Relaxed structures: Cc Cu2SnS3(010) on Fm-3m LiI(110)

2 cells of Cu2SnS3(010) on 3 of LiI(110), with [101] along [1-1-2]; the film is strained by −4.2% and −4.6% in the plane and +4.3% along its normal. The learned potential PET-MAD placed the film on the substrate, for up to three pairs of terminations. DFT then relaxed up to 6 Å on each side of the interface, with the rest of the substrate held and the rest of the film rigid, and the same atoms of each slab alone.

The interface (32 Cu, 27 I, 27 Li, 48 S and 16 Sn atoms), relaxed in r2SCAN+rVV10:
150
Lattice="4.2215 5.9701 0 -8.443 5.9701 0 0 0 57.6" pbc="T T F"
I -4.214 2.985 7.255
I 0.007 2.985 7.255
I -4.214 8.955 7.255
Li 0.002 0.009 7.683
Li -4.22 5.979 7.683
Li 0.002 5.98 7.683
Li -2.101 2.995 9.179
Li -6.322 8.965 9.179
Li -2.101 8.965 9.179
I -6.33 5.973 9.464
I -2.108 5.973 9.464
I 2.113 5.973 9.464
I -0.002 2.979 11.508
I -4.223 8.949 11.508
I -0.002 8.949 11.508
Li 0.001 0.003 11.595
Li -4.221 5.973 11.595
Li 0.001 5.973 11.595
Li -2.111 2.985 13.594
Li 2.111 2.985 13.594
I -6.332 5.97 13.594
I -2.111 5.97 13.594
I 2.111 5.97 13.594
Li -2.111 8.955 13.594
Li 0 0 15.704
I -4.221 2.985 15.704
I 0 2.985 15.704
Li -4.221 5.97 15.704
Li 0 5.97 15.704
I -4.221 8.955 15.704
Li -2.111 2.985 17.815
Li 2.111 2.985 17.815
I -6.332 5.97 17.815
I -2.111 5.97 17.815
I 2.111 5.97 17.815
Li -2.111 8.955 17.815
I 0.016 2.993 19.844
Li -0.014 0.012 19.868
I -4.208 2.974 19.922
Li -4.199 5.956 19.882
Li -0.032 5.962 19.904
I -4.234 8.956 19.926
I -6.348 5.889 21.948
I -2.112 5.991 21.915
Li -6.309 8.808 21.911
Li -2.133 3.043 22.041
I 2.159 6.063 22.068
Li -2.033 8.87 22.163
I 0.13 3.188 23.807
Li -4.229 11.38 23.82
Li -0.107 6.027 23.871
I -4.179 3.147 24.283
I -4.157 8.663 24.255
Li -4.83 5.914 24.442
S -7.043 6.104 25.632
S -1.653 5.833 25.716
Cu -1.915 8.021 25.709
Cu 0.505 2.056 26.031
Sn -0.502 5.229 27.669
S 1.881 5.923 27.732
Sn -6.704 5.186 27.793
S -2.333 8.784 27.76
S -0.275 2.849 27.878
S -4.376 5.936 27.921
Cu -2.223 2.044 28.444
Cu -4.238 8.075 28.52
Cu -1.563 8.207 29.803
Cu 0.589 2.25 29.864
S -3.575 2.752 29.986
Sn 2.655 5.173 29.992
S -7.675 5.971 29.965
S -1.281 5.958 29.951
S -5.667 8.764 29.989
Sn -3.58 5.125 30.08
S -0.402 2.979 31.75
S -2.502 8.943 31.731
Cu -2.504 2.226 31.884
Cu -6.724 5.208 31.909
Cu -0.392 5.208 31.909
Cu -4.614 8.196 31.884
S -4.614 5.964 32.058
S 1.718 5.964 32.058
Sn 0.602 2.167 33.761
S -3.427 3.015 33.814
Sn -1.509 8.137 33.761
S -5.538 8.985 33.814
Cu -3.561 5.281 33.926
Cu 2.772 5.281 33.926
S -7.692 5.776 33.871
S -1.36 5.776 33.871
Cu -6.727 5.285 35.844
Cu -0.395 5.285 35.844
S -4.525 5.777 35.9
S 1.807 5.777 35.9
Sn -2.567 2.168 36.016
S -0.261 3.016 35.96
Sn -4.678 8.139 36.016
S -2.372 8.986 35.96
S -7.779 5.96 37.718
S -1.447 5.96 37.718
Cu 0.664 2.223 37.888
Cu -3.559 5.211 37.862
Cu 2.773 5.211 37.862
Cu -1.447 8.194 37.888
S -3.559 2.979 38.037
S -5.67 8.949 38.037
Sn -6.785 5.152 39.74
Sn -0.453 5.152 39.74
S -4.482 6 39.793
S 1.85 6 39.793
Cu -2.505 2.296 39.904
S -0.304 2.791 39.85
Cu -4.616 8.266 39.904
S -2.415 8.761 39.85
Cu 0.661 2.3 41.823
Cu -1.45 8.27 41.823
S -3.47 2.792 41.879
S -7.649 6.001 41.938
S -1.317 6.001 41.938
S -5.581 8.762 41.879
Sn -3.623 5.154 41.994
Sn 2.71 5.154 41.994
S -0.391 2.975 43.697
S -2.502 8.945 43.697
Cu -2.504 2.226 43.841
Cu -4.614 8.196 43.841
Cu -6.724 5.208 43.866
Cu -0.392 5.208 43.866
S -4.614 5.964 44.016
S 1.718 5.964 44.016
Sn 0.63 2.184 45.723
S -7.805 5.777 45.734
S -1.473 5.777 45.734
Sn -1.481 8.154 45.723
S -3.372 2.946 45.851
Cu -3.656 5.189 45.877
Cu 2.676 5.189 45.877
S -5.483 8.916 45.851
Cu -6.469 5.013 47.249
Cu -0.137 5.013 47.249
S -4.541 5.876 47.839
S 1.792 5.876 47.839
S -0.093 2.919 47.955
S -2.204 8.889 47.955
Sn -2.46 2.296 48.186
Sn -4.571 8.267 48.186
Cu -3.699 4.618 49.316
Cu 2.633 4.618 49.316
S -3.066 2.921 50.372
S -5.177 8.892 50.372

The strained slab of Cc Cu2SnS3(010) alone (32 Cu, 48 S and 16 Sn atoms), relaxed in r2SCAN+rVV10:
96
Lattice="4.2215 5.9701 0 -8.443 5.9701 0 0 0 38.4" pbc="T T F"
S -7.3 5.916 6.687
S -0.966 5.917 6.687
Cu 0.49 1.625 7.759
Cu -1.62 7.595 7.759
Sn -6.716 5.313 8.887
Sn -0.384 5.313 8.887
S -4.337 5.92 9.132
S 1.996 5.92 9.132
S -0.329 2.913 9.23
S -2.441 8.883 9.23
Cu -2.238 2.045 9.845
Cu -4.349 8.015 9.844
Cu 0.533 2.202 11.193
S -7.593 5.932 11.214
S -1.261 5.932 11.214
Cu -1.578 8.172 11.193
S -3.61 2.778 11.336
S -5.721 8.748 11.336
Sn -3.592 5.158 11.353
Sn 2.74 5.158 11.353
S -0.407 2.981 13.072
S -2.518 8.951 13.072
Cu -2.496 2.225 13.196
Cu -6.717 5.207 13.221
Cu -0.385 5.207 13.221
Cu -4.607 8.195 13.196
S -4.607 5.963 13.37
S 1.725 5.963 13.37
Sn 0.609 2.166 15.073
S -3.42 3.014 15.126
Sn -1.502 8.136 15.073
S -5.531 8.984 15.126
Cu -3.554 5.28 15.238
Cu 2.779 5.28 15.238
S -7.685 5.775 15.183
S -1.353 5.775 15.183
Cu -6.72 5.284 17.156
Cu -0.387 5.284 17.156
S -4.518 5.776 17.212
S 1.814 5.776 17.212
Sn -2.56 2.167 17.328
S -0.254 3.015 17.272
Sn -4.671 8.137 17.328
S -2.365 8.985 17.272
S -7.772 5.959 19.03
S -1.44 5.959 19.03
Cu 0.671 2.222 19.2
Cu -3.552 5.21 19.174
Cu 2.78 5.21 19.174
Cu -1.44 8.192 19.2
S -3.552 2.978 19.349
S -5.663 8.948 19.349
Sn -6.778 5.151 21.052
Sn -0.446 5.151 21.052
S -4.475 5.999 21.105
S 1.857 5.999 21.105
Cu -2.498 2.295 21.216
S -0.297 2.79 21.162
Cu -4.609 8.265 21.216
S -2.408 8.76 21.162
Cu 0.668 2.299 23.135
Cu -1.443 8.269 23.135
S -3.463 2.791 23.191
S -5.573 8.761 23.191
Sn -3.615 5.152 23.306
Sn 2.717 5.152 23.306
S -7.642 6 23.25
S -1.31 6 23.25
S -0.384 2.974 25.009
S -2.495 8.944 25.009
Cu -2.496 2.225 25.153
Cu -6.717 5.207 25.178
Cu -0.385 5.207 25.178
Cu -4.607 8.195 25.153
S -4.607 5.963 25.328
S 1.725 5.963 25.328
Sn 0.637 2.183 27.035
S -7.798 5.776 27.046
S -1.465 5.776 27.046
Sn -1.474 8.153 27.035
S -3.365 2.945 27.163
Cu -3.649 5.188 27.189
Cu 2.684 5.188 27.189
S -5.476 8.915 27.163
Cu -6.462 5.012 28.561
Cu -0.13 5.012 28.561
S -4.534 5.875 29.15
S 1.799 5.875 29.15
S -0.086 2.917 29.267
S -2.197 8.888 29.267
Sn -2.453 2.295 29.498
Sn -4.564 8.266 29.498
Cu -3.692 4.617 30.628
Cu 2.641 4.617 30.628
S -3.059 2.92 31.684
S -5.17 8.89 31.684

The interface (32 Cu, 27 I, 27 Li, 48 S and 16 Sn atoms), relaxed in r2SCAN+rVV10:
150
Lattice="4.2215 5.9701 0 -8.443 5.9701 0 0 0 56" pbc="T T F"
I -4.214 2.985 7.181
I 0.007 2.985 7.181
I -4.214 8.955 7.181
Li 0.002 0.009 7.608
Li -4.22 5.979 7.608
Li 0.002 5.98 7.608
Li -2.101 2.995 9.105
Li -6.322 8.965 9.105
Li -2.101 8.965 9.105
I -6.33 5.973 9.39
I -2.108 5.973 9.39
I 2.113 5.973 9.39
I -0.002 2.979 11.434
I -4.223 8.949 11.434
I -0.002 8.949 11.434
Li 0.001 0.003 11.521
Li -4.221 5.973 11.521
Li 0.001 5.973 11.521
Li -2.111 2.985 13.519
Li 2.111 2.985 13.519
I -6.332 5.97 13.519
I -2.111 5.97 13.519
I 2.111 5.97 13.519
Li -2.111 8.955 13.519
Li 0 0 15.63
I -4.221 2.985 15.63
I 0 2.985 15.63
Li -4.221 5.97 15.63
Li 0 5.97 15.63
I -4.221 8.955 15.63
Li -2.111 2.985 17.741
Li 2.111 2.985 17.741
I -6.332 5.97 17.741
I -2.111 5.97 17.741
I 2.111 5.97 17.741
Li -2.111 8.955 17.741
I 0.029 2.99 19.724
Li -8.42 5.971 19.79
I -4.242 8.948 19.796
Li -4.211 5.988 19.931
Li -0.022 5.999 19.893
I -0.036 8.961 19.957
Li -1.964 3.132 21.662
I 2.211 5.925 21.739
Li -2.373 9.009 21.862
Li 2.039 2.989 21.953
I -2.242 6.042 22.003
I -6.231 5.951 22.17
I -0.203 2.986 23.756
Li -0.066 0.263 23.941
I -4.275 9.234 24.115
Li -3.973 6.487 24.324
I 0.515 6.994 24.676
Li 1.67 4.488 24.953
S -0.603 0.502 26.644
S -3.028 6.472 26.747
Sn -6.585 7.065 26.689
S -5.226 3.811 26.825
Sn -0.828 7.406 27.003
S 1.451 3.534 27.075
Cu -3.231 4.42 27.518
Cu -5.058 10.462 27.478
Cu 2.506 7.099 28.466
S -1.712 3.386 28.702
Cu 0.347 4.244 28.85
Cu -3.893 7.086 28.769
S -3.738 9.345 28.837
Cu -5.91 4.315 28.917
S 0.36 6.503 28.931
S -6.044 6.532 29.078
Sn -2.858 4.053 30.709
Sn -5.003 10.058 30.738
S -0.786 0.582 30.753
S 1.141 3.485 30.846
S -2.803 6.516 30.791
Cu -0.624 7.178 30.845
Cu -7.068 7.224 30.93
S -0.927 9.413 30.871
Cu 0.402 4.191 32.807
Cu -1.708 10.161 32.807
S -1.782 3.56 32.923
S -6.2 6.431 32.864
S 0.133 6.431 32.864
S -3.892 9.53 32.923
Sn -3.923 7.074 32.979
Sn 2.409 7.074 32.979
S 1.389 3.424 34.681
S -0.722 9.394 34.681
Cu -7.056 7.153 34.826
Cu -0.723 7.153 34.826
Cu -2.837 4.168 34.851
Cu -4.948 10.138 34.851
S -2.828 6.409 35.001
S 3.504 6.409 35.001
Sn 0.296 4.092 36.703
Sn -1.815 10.062 36.703
S -1.979 3.445 36.814
S -6.004 6.546 36.757
S 0.329 6.546 36.757
S -4.09 9.415 36.814
Cu -3.823 7.175 36.868
Cu 2.509 7.175 36.868
Cu -2.764 4.191 38.786
S -3.034 6.431 38.843
S 3.299 6.431 38.843
Cu -4.875 10.161 38.786
S -4.948 3.56 38.902
S 1.385 3.56 38.902
Sn -7.089 7.074 38.958
Sn -0.757 7.074 38.958
S -1.777 3.424 40.66
S -3.888 9.394 40.66
Cu 0.329 4.168 40.83
Cu -3.889 7.153 40.805
Cu 2.443 7.153 40.805
Cu -1.782 10.138 40.83
S -5.994 6.409 40.979
S 0.338 6.409 40.979
S -0.727 0.576 42.735
Sn -2.87 4.091 42.682
S -2.838 6.546 42.735
Sn -4.981 10.062 42.682
S 1.187 3.445 42.793
Cu -6.989 7.175 42.847
Cu -0.657 7.175 42.847
S -0.924 9.415 42.793
Cu 0.409 4.186 44.79
S -6.212 6.425 44.803
S 0.12 6.425 44.803
Cu -1.702 10.156 44.79
S -1.787 3.565 44.86
Sn -3.932 7.068 44.923
Sn 2.4 7.068 44.923
S -3.897 9.535 44.86
S 1.384 3.43 46.634
S -0.727 9.4 46.634
Cu -2.828 4.125 46.887
S -2.775 6.394 46.899
S 3.557 6.394 46.899
Cu -6.961 7.158 46.856
Cu -0.629 7.158 46.856
Cu -4.939 10.095 46.887
Cu -4.256 7.426 48.174
Cu 2.076 7.426 48.174
S -1.962 3.522 48.839
Sn 0.407 4.148 48.836
S -4.073 9.492 48.839
Sn -1.704 10.118 48.836
S -6.154 6.589 48.851
S 0.178 6.589 48.851

The strained slab of Cc Cu2SnS3(010) alone (32 Cu, 48 S and 16 Sn atoms), relaxed in r2SCAN+rVV10:
96
Lattice="4.2215 5.9701 0 -8.443 5.9701 0 0 0 35.84" pbc="T T F"
S -5.051 3.724 6.688
S 1.281 3.723 6.687
S -3.063 6.491 6.731
S 3.27 6.49 6.73
Sn 0.977 1.568 7.579
Cu -3.209 4.485 7.595
Cu 3.124 4.484 7.595
Sn -1.133 7.538 7.578
Cu 0.469 4.135 8.784
Cu -3.823 7.139 8.781
Cu 2.51 7.139 8.78
Cu -1.642 10.105 8.784
S -1.737 3.458 8.858
S -3.848 9.428 8.859
S -5.98 6.426 9.095
S 0.352 6.426 9.094
Sn -2.885 4.088 10.849
Sn -4.996 10.059 10.849
S -0.736 0.583 10.865
S 1.154 3.474 10.897
S -2.846 6.552 10.865
S -0.956 9.444 10.897
Cu -6.975 7.185 10.982
Cu -0.642 7.185 10.981
Cu -5.93 4.203 12.9
Cu 0.403 4.203 12.9
S -1.781 3.572 13.016
S -6.199 6.443 12.957
S 0.133 6.443 12.957
S -3.892 9.543 13.016
Sn -3.922 7.086 13.072
Sn 2.41 7.086 13.072
S 1.39 3.436 14.774
S -0.721 9.406 14.774
Cu -2.837 4.18 14.944
Cu -7.055 7.165 14.919
Cu -0.723 7.165 14.919
Cu -4.948 10.15 14.944
S -2.828 6.421 15.093
S 3.504 6.421 15.093
Sn 0.296 4.104 16.796
S -6.003 6.558 16.849
S 0.329 6.558 16.849
Sn -1.814 10.074 16.796
S -1.979 3.457 16.907
S -4.089 9.427 16.907
Cu -1.712 1.217 16.961
Cu -3.823 7.187 16.961
Cu -2.764 4.203 18.879
S -3.033 6.443 18.936
S 3.299 6.443 18.936
Cu -4.874 10.173 18.879
S -4.947 3.572 18.995
S 1.385 3.572 18.995
Sn -7.089 7.086 19.051
Sn -0.756 7.086 19.051
S -1.776 3.436 20.753
S -3.887 9.406 20.753
Cu 0.329 4.18 20.923
Cu -3.889 7.165 20.898
Cu 2.443 7.165 20.898
Cu -1.781 10.15 20.923
S -5.994 6.421 21.072
S 0.338 6.421 21.072
S -0.727 0.588 22.828
Sn -2.87 4.104 22.775
S -2.837 6.558 22.828
Sn -4.981 10.074 22.775
S 1.187 3.457 22.885
Cu -6.989 7.187 22.94
Cu -0.657 7.187 22.94
S -0.923 9.427 22.885
Cu -5.923 4.198 24.883
Cu 0.409 4.198 24.883
S -6.212 6.437 24.896
S 0.12 6.437 24.896
S -1.786 3.577 24.953
Sn -3.932 7.08 25.016
Sn 2.401 7.08 25.016
S -3.897 9.547 24.953
S 1.384 3.442 26.726
S -0.726 9.412 26.726
Cu -6.961 7.17 26.949
Cu -0.629 7.17 26.949
Cu -2.828 4.137 26.98
S -2.775 6.406 26.992
S 3.558 6.406 26.992
Cu -4.938 10.107 26.98
Cu -4.256 7.438 28.267
Cu 2.076 7.438 28.267
S -1.962 3.534 28.931
Sn 0.407 4.16 28.928
S -6.154 6.601 28.944
S 0.178 6.601 28.944
S -4.072 9.504 28.931
Sn -1.704 10.13 28.928
